Relaxed point defects in WP8O14 (R-3m)

Each is one defect in a periodic cell, named by the atoms that it adds and removes. Nearby atoms may have rearranged, and its site needn't be the most stable one. Unless it was free, the lattice is the bulk crystal's, which may come from another functional.

One O vacancy (O41P24W3, charge +2), loosely relaxed in r2SCAN+rVV10:
68
Lattice="-3.1 -1.7898 -8.7883 9.3001 -5.3694 0 0 -10.7388 0" pbc="T T T"
W 3.103 -12.553 -8.764
W -0.001 -7.177 -8.759
W 6.192 -7.178 -8.551
P 6.198 -15.887 -7.322
O 4.95 -14.947 -7.324
P 1.613 -13.535 -7.286
P 4.694 -13.344 -7.28
O 0.097 -12.953 -7.327
O 6.197 -12.795 -7.315
P 2.989 -10.772 -7.286
O 1.761 -9.745 -7.322
O 4.249 -9.748 -7.328
O -1.854 -9.578 -7.324
P 1.486 -8.168 -7.284
P 4.439 -8.198 -7.322
P -1.6 -7.974 -7.283
O 3.001 -7.587 -7.325
P 0.111 -5.4 -7.281
O -1.151 -4.378 -7.324
O 1.336 -4.372 -7.319
P -1.34 -2.827 -7.323
P 6.196 -7.18 -6.177
O 6.199 -16.416 -5.713
O 1.878 -13.344 -5.691
O 4.394 -13.206 -5.684
O 3.014 -11.095 -5.689
O 1.214 -7.984 -5.689
O 4.895 -7.934 -5.717
O -1.3 -7.838 -5.689
O 0.084 -5.732 -5.686
O -1.799 -2.561 -5.718
O 6.202 -10.75 -5.101
O 3.109 -5.395 -5.099
P 3.094 -12.548 -5.044
O 0.001 -10.764 -5.046
P -0.001 -7.185 -5.042
P 6.199 -10.758 -3.657
P 3.102 -5.393 -3.656
O 3.083 -12.543 -3.6
P 0.004 -10.761 -3.606
O -0.004 -7.194 -3.598
O 6.229 -12.22 -3.021
O 4.92 -10.047 -3.02
O 7.445 -9.988 -3.02
O 3.078 -6.858 -3.02
O 4.393 -4.7 -3.019
O 1.853 -4.634 -3.021
O 8.046 -15.422 -2.942
O 1.246 -10.041 -2.936
O -0.008 -1.465 -2.941
P 7.665 -15.183 -1.39
O 4.976 -13.634 -1.427
O 7.453 -13.622 -1.365
P 6.194 -12.586 -1.433
O 3.095 -10.417 -1.36
P 7.787 -9.855 -1.428
P 1.636 -9.818 -1.386
P 4.618 -9.847 -1.428
O 1.848 -8.254 -1.358
O 4.334 -8.26 -1.434
O 8.046 -8.24 -1.367
P 3.101 -7.219 -1.428
O 6.206 -5.057 -1.368
O 0 -5.016 -1.429
P 1.517 -4.484 -1.433
P 4.678 -4.472 -1.427
O 1.251 -2.877 -1.36
P 0.005 -1.912 -1.387

One O vacancy (O41P24W3, charge +1, atomic moments summing to 0.6 μB), loosely relaxed in r2SCAN+rVV10:
68
Lattice="-3.1 -1.7898 -8.7883 9.3001 -5.3694 0 0 -10.7388 0" pbc="T T T"
W 3.094 -12.543 -8.764
W -0.001 -7.189 -8.761
W 6.197 -7.178 -8.624
P 6.2 -15.883 -7.317
O 4.952 -14.929 -7.304
P 1.622 -13.543 -7.291
P 4.698 -13.334 -7.291
O 0.115 -12.958 -7.298
O 6.197 -12.773 -7.335
P 2.976 -10.774 -7.29
O 1.743 -9.753 -7.333
O 4.235 -9.758 -7.304
O -1.852 -9.56 -7.298
P 1.474 -8.174 -7.289
P 4.431 -8.198 -7.327
P -1.603 -7.963 -7.291
O 2.982 -7.591 -7.298
P 0.121 -5.405 -7.291
O -1.137 -4.387 -7.304
O 1.352 -4.382 -7.336
P -1.334 -2.828 -7.328
P 6.198 -7.189 -6.142
O 6.199 -16.41 -5.699
O 1.904 -13.378 -5.691
O 4.411 -13.172 -5.692
O 2.979 -11.101 -5.69
O 1.19 -8.011 -5.689
O 4.884 -7.939 -5.694
O -1.317 -7.801 -5.691
O 0.119 -5.732 -5.69
O -1.788 -2.569 -5.696
O 6.2 -10.744 -5.102
O 3.116 -5.4 -5.101
P 3.098 -12.55 -5.049
O -0.004 -10.766 -5.02
P -0.004 -7.181 -5.049
P 6.197 -10.754 -3.658
P 3.107 -5.397 -3.657
O 3.097 -12.55 -3.606
P 0 -10.762 -3.576
O -0.006 -7.18 -3.605
O 6.232 -12.217 -3.032
O 4.915 -10.048 -3.03
O 7.441 -9.979 -3.029
O 3.077 -6.861 -3.03
O 4.399 -4.707 -3.027
O 1.859 -4.631 -3.032
O 8.034 -15.415 -2.94
O 1.256 -10.035 -2.939
O -0.01 -1.477 -2.938
P 7.702 -15.202 -1.352
O 4.986 -13.64 -1.438
O 7.467 -13.617 -1.38
P 6.218 -12.601 -1.44
O 3.089 -10.431 -1.374
P 4.591 -9.862 -1.434
P 1.597 -9.839 -1.353
P 7.79 -9.829 -1.434
O 1.831 -8.251 -1.372
O 4.321 -8.268 -1.437
O 8.039 -8.233 -1.375
P 3.076 -7.236 -1.434
O 6.208 -5.068 -1.376
O 0.002 -5.006 -1.445
P 1.517 -4.457 -1.441
P 4.703 -4.484 -1.431
O 1.257 -2.869 -1.375
P 0.005 -1.87 -1.351

One P vacancy (O42P23W3, charge -3), loosely relaxed in r2SCAN+rVV10:
68
Lattice="-3.1 -1.7898 -8.7883 9.3001 -5.3694 0 0 -10.7388 0" pbc="T T T"
W 6.195 -17.842 -8.766
O 4.673 -15.22 -7.581
O -1.554 -9.846 -7.559
P 4.686 -13.746 -7.457
O 6.203 -13.158 -7.459
P -1.579 -8.372 -7.45
O 4.346 -9.626 -7.399
P -0.034 -5.303 -7.35
O -1.252 -4.254 -7.397
P 1.512 -13.433 -7.337
O 0.013 -12.86 -7.292
P 3.131 -10.68 -7.349
O 1.877 -9.659 -7.309
P 1.585 -8.07 -7.33
O 3.082 -7.491 -7.283
O 1.218 -4.283 -7.322
P 4.602 -8.034 -7.229
P -1.508 -2.66 -7.23
O 4.406 -13.334 -5.792
O 1.882 -13.245 -5.756
O 3.192 -11.088 -5.763
O -1.306 -7.959 -5.782
O -0.089 -5.712 -5.766
O 6.194 -16.552 -5.743
O 4.921 -7.992 -5.671
O 1.212 -7.878 -5.747
O -1.827 -2.622 -5.671
P 3.208 -12.576 -5.168
P -0.11 -7.197 -5.162
O 0.083 -10.807 -5.067
O 6.207 -10.669 -5.109
P 6.198 -7.105 -5.056
O 3.012 -5.283 -5.107
O 3.173 -12.537 -3.718
P 6.19 -10.655 -3.664
O -0.074 -7.145 -3.713
P 3.084 -5.288 -3.666
P 0.028 -10.773 -3.625
O 6.197 -7.336 -3.61
O 6.194 -12.127 -3.071
O 3.081 -6.759 -3.068
O 4.374 -4.598 -3.062
O 8.059 -15.402 -3.033
O 1.277 -10.018 -3.005
O 4.905 -9.969 -3.047
O 7.456 -9.935 -3.028
O 1.839 -4.54 -3.013
O 0.025 -1.459 -2.948
O 7.44 -13.564 -1.572
O 4.969 -13.566 -1.46
P 6.209 -12.543 -1.481
O 1.853 -8.183 -1.545
P 3.089 -7.167 -1.471
O 0 -4.943 -1.451
P 7.721 -15.148 -1.434
O 3.091 -10.34 -1.398
P 1.58 -9.769 -1.404
P 4.611 -9.789 -1.422
P 7.789 -9.743 -1.419
O 4.325 -8.19 -1.447
O 6.209 -4.979 -1.441
P 1.512 -4.374 -1.404
P 4.688 -4.428 -1.438
O 8.066 -8.169 -1.348
O 1.245 -2.797 -1.329
P 0.003 -1.719 -1.303
W 6.185 -10.705 -0.037
W 3.129 -5.332 -0.025

One P vacancy (O42P23W3, charge -2, atomic moments summing to 0.8 μB), loosely relaxed in r2SCAN+rVV10:
68
Lattice="-3.1 -1.7898 -8.7883 9.3001 -5.3694 0 0 -10.7388 0" pbc="T T T"
W 6.189 -7.131 -8.677
O 4.578 -15.166 -7.483
O -1.424 -9.771 -7.456
P 4.672 -13.699 -7.396
O 6.2 -13.155 -7.429
O 4.304 -9.687 -7.367
P -1.566 -8.309 -7.387
O -1.201 -4.339 -7.393
P 1.55 -13.475 -7.307
O 0.036 -12.922 -7.29
P 3.072 -10.724 -7.312
O 1.83 -9.698 -7.304
P 1.543 -8.115 -7.305
P 4.537 -8.115 -7.268
O 3.049 -7.544 -7.286
P 0.046 -5.359 -7.322
O 1.273 -4.32 -7.315
P -1.442 -2.777 -7.268
O 6.265 -16.897 -6.68
O 1.884 -13.284 -5.724
O 4.412 -13.277 -5.73
O 3.124 -11.09 -5.725
O 4.917 -7.97 -5.708
O -1.327 -7.875 -5.723
O 1.196 -7.927 -5.722
O -0.006 -5.711 -5.731
O -1.825 -2.666 -5.709
P 6.22 -7.016 -5.444
P 3.181 -12.572 -5.114
O 6.192 -10.669 -5.095
P -0.085 -7.188 -5.11
O 3.048 -5.298 -5.094
O 0.069 -10.775 -5.023
O 6.228 -6.55 -4.07
O 3.127 -12.533 -3.665
P 6.178 -10.669 -3.65
O -0.034 -7.142 -3.663
P 3.094 -5.296 -3.652
P 0.026 -10.742 -3.582
O 3.1 -6.767 -3.053
O 8.079 -15.356 -2.974
O 6.198 -12.136 -3.049
O 4.902 -9.962 -3.028
O 7.434 -9.916 -3.018
O 1.829 -4.565 -3.007
O 4.357 -4.568 -3.035
O 1.276 -10.035 -2.931
O -0.027 -1.447 -2.932
O 7.446 -13.553 -1.504
P 6.197 -12.534 -1.454
O 1.856 -8.187 -1.5
P 3.094 -7.166 -1.459
P 7.693 -15.124 -1.405
O 4.97 -13.563 -1.428
P 4.616 -9.791 -1.396
P 7.778 -9.782 -1.402
O 4.337 -8.189 -1.444
O -0.008 -4.959 -1.441
O 6.208 -4.97 -1.419
P 1.511 -4.411 -1.4
P 4.671 -4.42 -1.421
O 3.091 -10.337 -1.341
P 1.595 -9.76 -1.333
O 8.049 -8.188 -1.337
O 1.226 -2.815 -1.32
P -0.009 -1.782 -1.333
W 6.17 -10.719 -0.012
W 3.129 -5.351 -0.01

One P vacancy (O42P23W3, charge -4, atomic moments summing to 0.5 μB), relaxed in r2SCAN+rVV10:
68
Lattice="-3.1 -1.7898 -8.7883 9.3001 -5.3694 0 0 -10.7388 0" pbc="T T T"
O 4.67 -15.166 -7.465
O -1.553 -9.79 -7.453
P 4.687 -13.697 -7.406
O 6.203 -13.094 -7.406
P 3.133 -10.654 -7.355
O 4.336 -9.615 -7.372
P -1.58 -8.321 -7.402
P -0.033 -5.28 -7.359
O 1.231 -4.269 -7.354
O -1.241 -4.245 -7.377
P 1.499 -13.417 -7.35
O 0.006 -12.845 -7.329
O 1.867 -9.641 -7.345
P 1.597 -8.051 -7.35
P 4.639 -7.981 -7.274
O 3.087 -7.473 -7.335
P -1.548 -2.61 -7.275
O 1.858 -13.242 -5.758
O 3.133 -11.059 -5.76
O 1.241 -7.865 -5.758
O -0.03 -5.679 -5.764
O 4.386 -13.264 -5.743
O -1.285 -7.881 -5.739
O 4.926 -7.916 -5.707
O -1.84 -2.552 -5.709
O 6.194 -16.464 -5.285
P 3.157 -12.537 -5.153
P -0.056 -7.155 -5.151
O 0.121 -10.757 -5.114
O 6.182 -10.693 -5.113
O 3.005 -5.326 -5.119
P 6.196 -7.143 -4.951
O 3.098 -12.503 -3.703
P 0.043 -10.745 -3.672
P 6.177 -10.691 -3.667
O 0.006 -7.106 -3.702
P 3.084 -5.325 -3.679
O 6.195 -7.651 -3.575
O 8.082 -15.358 -3.082
O 6.168 -12.164 -3.073
O 3.124 -6.786 -3.067
O 4.338 -4.579 -3.072
O 1.293 -9.995 -3.043
O 4.897 -10.007 -3.041
O 7.474 -10.031 -3.043
O 1.815 -4.616 -3.039
O 0.014 -1.462 -3.049
P 7.74 -15.191 -1.461
O 7.43 -13.582 -1.545
P 6.21 -12.558 -1.47
O 1.87 -8.201 -1.521
P 3.095 -7.185 -1.458
O 6.199 -4.983 -1.502
O 4.955 -13.568 -1.449
O 3.098 -10.346 -1.4
P 1.564 -9.81 -1.416
P 4.614 -9.8 -1.42
P 7.791 -9.788 -1.441
O 4.339 -8.201 -1.435
O 8.074 -8.224 -1.445
O 0.001 -4.999 -1.44
P 1.505 -4.413 -1.431
P 4.682 -4.431 -1.449
O 1.239 -2.844 -1.435
P -0.002 -1.757 -1.399
W -0.009 -0.031 -0.054
W 6.188 -10.703 -0.029
W 3.118 -5.331 -0.034

One W vacancy (O42P24W2, charge -4), relaxed in r2SCAN+rVV10:
68
Lattice="-3.1 -1.7898 -8.7883 9.3001 -5.3694 0 0 -10.7388 0" pbc="T T T"
P 5.427 -7.578 -7.663
O 5.135 -15.16 -7.596
O -1.261 -4.07 -7.602
P 4.739 -13.574 -7.454
P -0.092 -5.212 -7.456
P 6.42 -16.178 -7.367
O 6.182 -12.872 -7.436
O 4.503 -9.889 -7.402
O 2.983 -7.257 -7.395
O 1.239 -4.316 -7.436
P -1.486 -2.444 -7.38
P 1.568 -13.489 -7.31
P 3.237 -10.648 -7.332
P -1.601 -8.01 -7.313
P 1.695 -7.979 -7.33
O 0.152 -12.852 -7.188
O -1.773 -9.554 -7.196
O 1.963 -9.604 -7.22
O 5.193 -7.74 -5.984
O 4.458 -13.456 -5.83
O -0.133 -5.518 -5.832
O 6.384 -16.348 -5.693
O 1.97 -13.458 -5.715
O 3.143 -11.232 -5.711
O 1.142 -7.765 -5.711
O -1.368 -7.681 -5.717
O -1.663 -2.408 -5.702
O -0.101 -10.792 -5.247
P 3.228 -12.678 -5.147
O 6.012 -10.69 -5.068
P 6.318 -7.096 -5.127
P -0.069 -6.973 -5.149
O 3.058 -5.569 -5.065
P 0.068 -10.698 -3.802
O 3.302 -12.756 -3.703
O 6.159 -7.192 -3.689
O -0.101 -6.866 -3.705
P 6.035 -10.727 -3.624
P 3.033 -5.528 -3.62
O 7.96 -15.423 -3.192
O -0.065 -1.504 -3.198
O 6.121 -12.205 -3.068
O 1.203 -10.037 -3.149
O 7.315 -9.982 -3.057
O 4.318 -4.792 -3.052
O 1.796 -4.712 -3.068
O 4.764 -10.073 -2.94
O 2.958 -6.955 -2.933
P 7.703 -15.246 -1.609
O 7.418 -13.637 -1.551
O 1.202 -2.872 -1.559
P -0.047 -1.819 -1.616
O 4.947 -13.666 -1.5
P 6.185 -12.609 -1.464
P 7.73 -9.814 -1.467
O 8.002 -8.236 -1.522
O 6.172 -5.069 -1.513
O -0.058 -4.999 -1.5
P 1.474 -4.453 -1.466
P 4.67 -4.513 -1.463
P 4.491 -9.879 -1.297
O 4.282 -8.27 -1.321
P 2.993 -7.285 -1.291
O 3.037 -10.423 -1.102
O 1.8 -8.274 -1.083
P 1.483 -9.899 -0.371
W 6.21 -10.821 -0.016
W 3.032 -5.322 -0.014

One W vacancy (O42P24W2, charge -3, atomic moments summing to 0.4 μB), loosely relaxed in r2SCAN+rVV10:
68
Lattice="-3.1 -1.7898 -8.7883 9.3001 -5.3694 0 0 -10.7388 0" pbc="T T T"
W 3.114 -12.531 -8.782
W -0.002 -7.153 -8.787
P 4.687 -7.997 -7.598
O 4.345 -9.662 -7.45
P -1.571 -2.547 -7.51
P 6.275 -16.176 -7.447
O 5.007 -15.025 -7.393
P 4.716 -13.479 -7.362
O 6.21 -12.859 -7.353
O 0.043 -12.844 -7.359
P 3.135 -10.668 -7.375
O -1.83 -9.636 -7.354
P 1.614 -8.054 -7.366
O 3.084 -7.488 -7.416
P -0.033 -5.273 -7.377
O 1.256 -4.289 -7.351
O -1.22 -4.247 -7.446
P 1.506 -13.435 -7.347
O 1.868 -9.654 -7.348
P -1.586 -8.073 -7.348
O 4.941 -7.878 -5.901
O 6.206 -16.454 -5.796
O 3.141 -11.057 -5.76
O 1.273 -7.849 -5.757
O -0.019 -5.666 -5.761
O -1.844 -2.504 -5.832
O 4.382 -13.266 -5.75
O 1.861 -13.243 -5.739
O -1.255 -7.864 -5.739
P 6.176 -7.19 -5.22
P 3.131 -12.514 -5.136
O 6.187 -10.781 -5.106
P 0.009 -7.123 -5.138
O 3.069 -5.388 -5.108
O 0.08 -10.66 -5.025
O 6.128 -7.235 -3.77
O 3.141 -12.508 -3.689
P 6.2 -10.773 -3.659
O 0.021 -7.115 -3.691
P 3.079 -5.383 -3.661
P 0.032 -10.705 -3.576
O 7.464 -10.033 -3.059
O 4.348 -4.651 -3.059
O 8.052 -15.39 -2.964
O 6.226 -12.23 -3.037
O 4.935 -10.046 -3.04
O 3.069 -6.839 -3.038
O 1.828 -4.629 -3.048
O 0.004 -1.441 -3.001
O 1.267 -10.017 -2.896
P 7.799 -9.822 -1.451
O 4.951 -13.607 -1.445
O 7.425 -13.647 -1.35
P 6.237 -12.62 -1.42
O 3.125 -10.408 -1.381
P 4.595 -9.841 -1.431
O 8.04 -8.259 -1.443
O 4.341 -8.241 -1.448
P 3.074 -7.227 -1.422
O 0.002 -5.037 -1.444
O 6.162 -5.049 -1.438
P 4.697 -4.461 -1.45
P 1.497 -4.418 -1.435
O 1.204 -2.871 -1.405
P 7.777 -15.346 -1.286
O 1.864 -8.233 -1.347
P -0.064 -1.72 -1.349
P 1.522 -9.898 -1.199

One interstitial P atom (O42P25W3, charge +3), loosely relaxed in r2SCAN+rVV10:
70
Lattice="-3.1 -1.7898 -8.7883 9.3001 -5.3694 0 0 -10.7388 0" pbc="T T T"
W 2.911 -12.448 -8.681
P 0.786 -11.576 -7.979
P 6.191 -16.039 -7.351
O 4.924 -15.004 -7.392
O 6.191 -12.848 -7.409
O -1.889 -9.649 -7.398
O 3.098 -7.426 -7.358
O -1.246 -4.297 -7.355
P 4.737 -13.436 -7.278
O 4.423 -9.602 -7.302
P -1.589 -8.086 -7.347
P 1.595 -7.988 -7.291
P 4.601 -7.973 -7.319
P -0.081 -5.401 -7.297
P -1.689 -2.782 -7.317
O 0.121 -13.002 -7.211
P 3.2 -10.578 -7.221
O 1.962 -9.576 -7.199
O 1.278 -4.465 -7.244
P 1.643 -13.716 -7.142
O 6.199 -16.389 -5.76
O -1.294 -7.939 -5.752
O 4.456 -13.244 -5.699
O 3.176 -11.088 -5.68
O 1.247 -7.812 -5.711
O 4.891 -7.795 -5.727
O -0.126 -5.713 -5.711
O -1.904 -2.538 -5.74
O 1.971 -13.369 -5.62
O -0.076 -10.804 -5.185
O 6.297 -10.804 -5.19
P -0.069 -7.173 -5.081
P 6.166 -7.092 -5.097
O 3.076 -5.252 -5.148
P 3.212 -12.54 -5.02
P 6.256 -10.762 -3.751
P -0.07 -10.755 -3.737
O 6.203 -7.091 -3.654
P 3.062 -5.298 -3.705
O 3.204 -12.516 -3.581
O -0.1 -7.184 -3.638
O 1.2 -9.997 -3.154
O 4.978 -9.994 -3.192
O 7.991 -15.361 -3.088
O 7.468 -10.007 -3.057
O 3.077 -6.773 -3.117
O 1.774 -4.619 -3.05
O -0.045 -1.462 -3.074
O 6.196 -12.183 -3.047
O 4.32 -4.571 -3.049
O 3.087 -10.385 -1.658
P 4.564 -9.771 -1.669
P 1.564 -9.787 -1.59
O 4.346 -8.21 -1.591
P 7.666 -15.168 -1.505
P 6.152 -12.605 -1.492
P 7.798 -9.747 -1.503
O 1.855 -8.22 -1.549
P 3.077 -7.178 -1.547
O 6.174 -4.98 -1.458
P 1.477 -4.444 -1.46
P 4.654 -4.446 -1.464
P -0.008 -1.814 -1.483
O 4.913 -13.567 -1.397
O 7.415 -13.563 -1.426
O 8.001 -8.192 -1.429
O -0.062 -5.009 -1.391
O 1.196 -2.862 -1.433
W 0.013 -10.717 -0.018
W 3.076 -5.38 -0.006

One interstitial P atom (O42P25W3, charge +2, atomic moments summing to 0.6 μB), loosely relaxed in r2SCAN+rVV10:
70
Lattice="-3.1 -1.7898 -8.7883 9.3001 -5.3694 0 0 -10.7388 0" pbc="T T T"
W -0.013 -7.164 -8.786
W 2.968 -12.459 -8.717
P 0.742 -11.437 -7.885
P 6.189 -16.035 -7.351
O 4.931 -15.002 -7.381
O 0.067 -13.044 -7.354
O 6.19 -12.851 -7.382
O -1.89 -9.643 -7.392
P 4.713 -13.425 -7.304
O 2.005 -9.563 -7.293
O 4.439 -9.621 -7.278
P -1.594 -8.077 -7.343
P 1.622 -7.986 -7.311
P 4.624 -7.999 -7.307
O 3.127 -7.422 -7.331
P -0.049 -5.387 -7.303
O 1.287 -4.439 -7.261
O -1.253 -4.324 -7.348
P -1.621 -2.779 -7.341
P 1.642 -13.665 -7.219
P 3.218 -10.621 -7.235
O 6.206 -16.392 -5.759
O -1.855 -2.52 -5.759
O 1.892 -13.331 -5.661
O 4.406 -13.237 -5.723
O 3.132 -11.064 -5.67
O -1.282 -7.931 -5.749
O 1.261 -7.845 -5.725
O 4.932 -7.815 -5.716
O -0.082 -5.72 -5.714
O -0.13 -10.784 -5.158
O 6.297 -10.799 -5.164
P 3.149 -12.538 -5.057
P -0.043 -7.181 -5.092
P 6.209 -7.1 -5.106
O 3.071 -5.259 -5.139
P 6.245 -10.753 -3.723
P -0.097 -10.743 -3.711
O 6.252 -7.095 -3.663
P 3.062 -5.309 -3.696
O 3.15 -12.547 -3.616
O -0.062 -7.194 -3.648
O 4.977 -9.99 -3.166
O 7.965 -15.356 -3.059
O 1.173 -9.987 -3.141
O 7.477 -10.007 -3.051
O 3.077 -6.782 -3.109
O -0.055 -1.456 -3.061
O 6.187 -12.188 -3.041
O 1.779 -4.623 -3.043
O 4.327 -4.587 -3.049
O 3.079 -10.406 -1.72
P 1.58 -9.804 -1.574
P 4.555 -9.802 -1.613
O 4.347 -8.221 -1.592
P 7.659 -15.152 -1.473
P 6.134 -12.577 -1.471
P 7.778 -9.768 -1.482
O 1.859 -8.229 -1.534
P 3.089 -7.196 -1.533
P 1.473 -4.451 -1.452
P 4.65 -4.441 -1.46
P -0.017 -1.82 -1.472
O 4.901 -13.571 -1.41
O 7.396 -13.556 -1.403
O 8.008 -8.203 -1.418
O -0.058 -5.01 -1.388
O 6.165 -4.977 -1.426
O 1.195 -2.866 -1.433
W 0.007 -10.719 -0.022

One interstitial W atom (O42P24W4, charge +4), loosely relaxed in r2SCAN+rVV10:
70
Lattice="-3.1 -1.7898 -8.7883 9.3001 -5.3694 0 0 -10.7388 0" pbc="T T T"
W 0.014 -7.179 -8.763
W -3.032 -12.511 -8.737
P -1.357 -2.974 -7.862
P 5.953 -16.034 -7.384
O 4.838 -14.969 -7.387
O 0.062 -12.944 -7.356
O 1.858 -9.689 -7.368
O 3.129 -7.532 -7.386
P 1.744 -13.548 -7.316
P 4.709 -13.339 -7.318
O 6.252 -12.936 -7.324
P 3.099 -10.708 -7.325
O -1.904 -9.827 -7.252
O 4.368 -9.691 -7.346
P 1.609 -8.104 -7.331
P 4.589 -8.135 -7.275
P -1.532 -8 -7.283
P 0.123 -5.413 -7.272
O 1.315 -4.335 -7.336
O -1.181 -4.379 -7.245
W -1.321 -11.734 -6.534
O 6.038 -16.358 -5.651
O 1.899 -13.284 -5.732
O 4.419 -13.193 -5.727
O 3.078 -11.054 -5.731
O -1.21 -7.92 -5.705
O 1.319 -7.942 -5.73
O 4.891 -7.925 -5.683
O 0.096 -5.741 -5.693
O -0.039 -10.77 -5.166
O 6.222 -10.744 -5.179
O 7.354 -7.536 -5.225
P 3.147 -12.501 -5.076
P 0.08 -7.203 -5.061
O 3.144 -5.337 -5.132
P 5.868 -7.035 -4.851
P 6.217 -10.751 -3.735
P 0.024 -10.74 -3.681
P 3.089 -5.325 -3.687
O 3.107 -12.502 -3.634
O 0.061 -7.235 -3.619
O 5.68 -6.955 -3.43
O 1.271 -9.979 -3.151
O 8.048 -15.424 -3.081
O 6.217 -12.204 -3.082
O 4.957 -10.001 -3.098
O 7.48 -10.005 -3.096
O 3.047 -6.794 -3.07
O 1.823 -4.6 -3.056
O 0.052 -1.46 -3.11
O 4.342 -4.585 -3.033
P 1.637 -9.761 -1.551
P 7.66 -15.143 -1.514
O 7.486 -13.59 -1.477
P 6.214 -12.549 -1.497
O 3.089 -10.387 -1.492
P 4.62 -9.812 -1.525
P 7.804 -9.815 -1.524
O 1.842 -8.208 -1.473
O 4.323 -8.242 -1.47
O 8.048 -8.196 -1.518
P 3.117 -7.199 -1.515
P 1.513 -4.475 -1.466
P 4.69 -4.412 -1.469
P 0.011 -1.894 -1.53
O 4.991 -13.585 -1.412
O -0.002 -4.994 -1.437
O 6.216 -5.008 -1.442
O 1.255 -2.852 -1.407
W 6.226 -10.722 -0.015

One interstitial W atom (O42P24W4, charge +3, atomic moments summing to 0.9 μB), loosely relaxed in r2SCAN+rVV10:
70
Lattice="-3.1 -1.7898 -8.7883 9.3001 -5.3694 0 0 -10.7388 0" pbc="T T T"
W -3.055 -12.516 -8.772
W 0.016 -7.183 -8.772
P -1.397 -2.958 -7.825
P 5.974 -16.042 -7.41
O 4.846 -14.974 -7.387
O 0.067 -12.963 -7.387
O 1.879 -9.676 -7.375
O 4.381 -9.69 -7.353
P 1.702 -13.54 -7.331
P 4.704 -13.351 -7.333
O 6.241 -12.92 -7.34
P 3.113 -10.701 -7.338
O -1.901 -9.751 -7.297
P 1.627 -8.09 -7.323
P 4.623 -8.128 -7.275
P -1.548 -8.043 -7.3
O 3.149 -7.527 -7.329
P 0.098 -5.411 -7.274
O 1.301 -4.34 -7.329
O -1.2 -4.377 -7.223
W -1.303 -11.684 -6.576
O 6.068 -16.358 -5.678
O 1.881 -13.268 -5.745
O 4.407 -13.203 -5.739
O 3.089 -11.053 -5.742
O -1.223 -7.934 -5.715
O 1.307 -7.943 -5.725
O 4.995 -7.95 -5.701
O 0.075 -5.748 -5.691
O 6.206 -10.765 -5.173
P 3.137 -12.502 -5.095
O -0.007 -10.745 -5.147
O 7.473 -7.468 -5.107
P 0.056 -7.213 -5.07
O 3.122 -5.335 -5.125
P 5.97 -7.046 -4.853
O 3.102 -12.502 -3.652
P 6.204 -10.761 -3.73
P 0.034 -10.74 -3.671
P 3.086 -5.329 -3.681
O 0.032 -7.242 -3.627
O 5.65 -6.933 -3.455
O 8.037 -15.441 -3.082
O 6.201 -12.215 -3.079
O 1.27 -9.963 -3.128
O 4.948 -10.007 -3.095
O 7.473 -10.025 -3.099
O 3.031 -6.793 -3.058
O 0.08 -1.46 -3.098
O 1.822 -4.597 -3.046
O 4.335 -4.583 -3.031
P 7.662 -15.161 -1.514
O 7.475 -13.603 -1.486
P 6.21 -12.558 -1.492
O 3.087 -10.383 -1.485
P 1.622 -9.764 -1.522
P 4.615 -9.815 -1.516
P 7.796 -9.824 -1.523
O 1.845 -8.207 -1.454
O 4.324 -8.242 -1.471
O 8.045 -8.211 -1.542
P 3.116 -7.194 -1.497
P 1.51 -4.475 -1.455
P 4.681 -4.422 -1.461
P 0 -1.889 -1.524
O 4.986 -13.59 -1.41
O -0.006 -5.002 -1.443
O 6.207 -5.01 -1.442
O 1.24 -2.858 -1.39
W 6.209 -10.73 -0.023

O in place of one P atom (O43P23W3, charge +1), loosely relaxed in r2SCAN+rVV10:
69
Lattice="-3.1 -1.7898 -8.7883 9.3001 -5.3694 0 0 -10.7388 0" pbc="T T T"
W -0.048 -7.202 -8.774
W 6.233 -17.7 -8.667
O -1.102 -8.979 -7.893
O -2.555 -11.032 -7.698
O 4.64 -15.153 -7.405
O -0.044 -12.886 -7.364
O -1.258 -4.329 -7.379
O 1.227 -4.271 -7.386
P 4.545 -13.697 -7.292
P 1.482 -13.406 -7.328
P 3.125 -10.676 -7.305
O 1.873 -9.652 -7.316
O 4.351 -9.589 -7.334
P 1.591 -8.09 -7.28
O 3.059 -7.461 -7.304
P 0.032 -5.306 -7.328
O 6.088 -12.972 -7.24
P 4.554 -8.012 -7.172
P -1.706 -7.778 -7.188
P -1.498 -2.756 -7.211
O 4.276 -13.309 -5.672
O 1.763 -13.208 -5.746
O 3.127 -11.06 -5.729
O 1.218 -7.914 -5.702
O 4.913 -7.776 -5.682
O 0.047 -5.673 -5.743
O -1.86 -2.578 -5.711
O -1.313 -7.777 -5.627
O 6.32 -16.426 -5.177
O 0.027 -10.75 -5.175
O 2.992 -5.284 -5.168
P 3.065 -12.534 -5.091
O 6.24 -10.758 -5.141
P 0.012 -7.108 -5.055
P 6.234 -7.108 -4.875
P -0.015 -10.785 -3.739
P 6.204 -10.746 -3.698
P 3.063 -5.323 -3.734
O 2.975 -12.497 -3.646
O 0.059 -7.086 -3.613
O 6.213 -7.678 -3.531
O 3.146 -6.816 -3.158
O 8.031 -15.455 -3.054
O 6.179 -12.213 -3.051
O 1.246 -10.066 -3.08
O 4.917 -10.057 -3.082
O 4.321 -4.614 -3.057
O 0.002 -1.513 -3.106
O 7.486 -10.072 -3.04
O 1.799 -4.671 -3.032
P 1.65 -9.801 -1.553
O 1.868 -8.222 -1.566
P 3.144 -7.246 -1.614
P 0.01 -1.943 -1.554
P 7.628 -15.156 -1.525
O 7.417 -13.612 -1.502
P 6.172 -12.53 -1.455
O 3.101 -10.385 -1.472
P 7.758 -9.865 -1.451
P 4.656 -9.845 -1.485
O 4.346 -8.244 -1.506
O 6.153 -5.026 -1.473
P 4.655 -4.397 -1.49
O 4.921 -13.588 -1.415
O 8.056 -8.249 -1.433
O -0.022 -5.035 -1.408
P 1.485 -4.532 -1.441
O 1.254 -2.902 -1.423
W 6.159 -10.712 -0.02
